Relaxed crystal structures

YCo4Al (P6222), relaxed in r2SCAN:
{"group": "P6_222", "cell": {"a": 5.028, "c": 11.938}, "sites": [["Y", "3a", 0, 0, 0], ["Co", "6i", 0.3457, 0.6914, 0], ["Co", "6f", 0.5, 0, 0.1681], ["Al", "3d", 0.5, 0, 0.5]]}
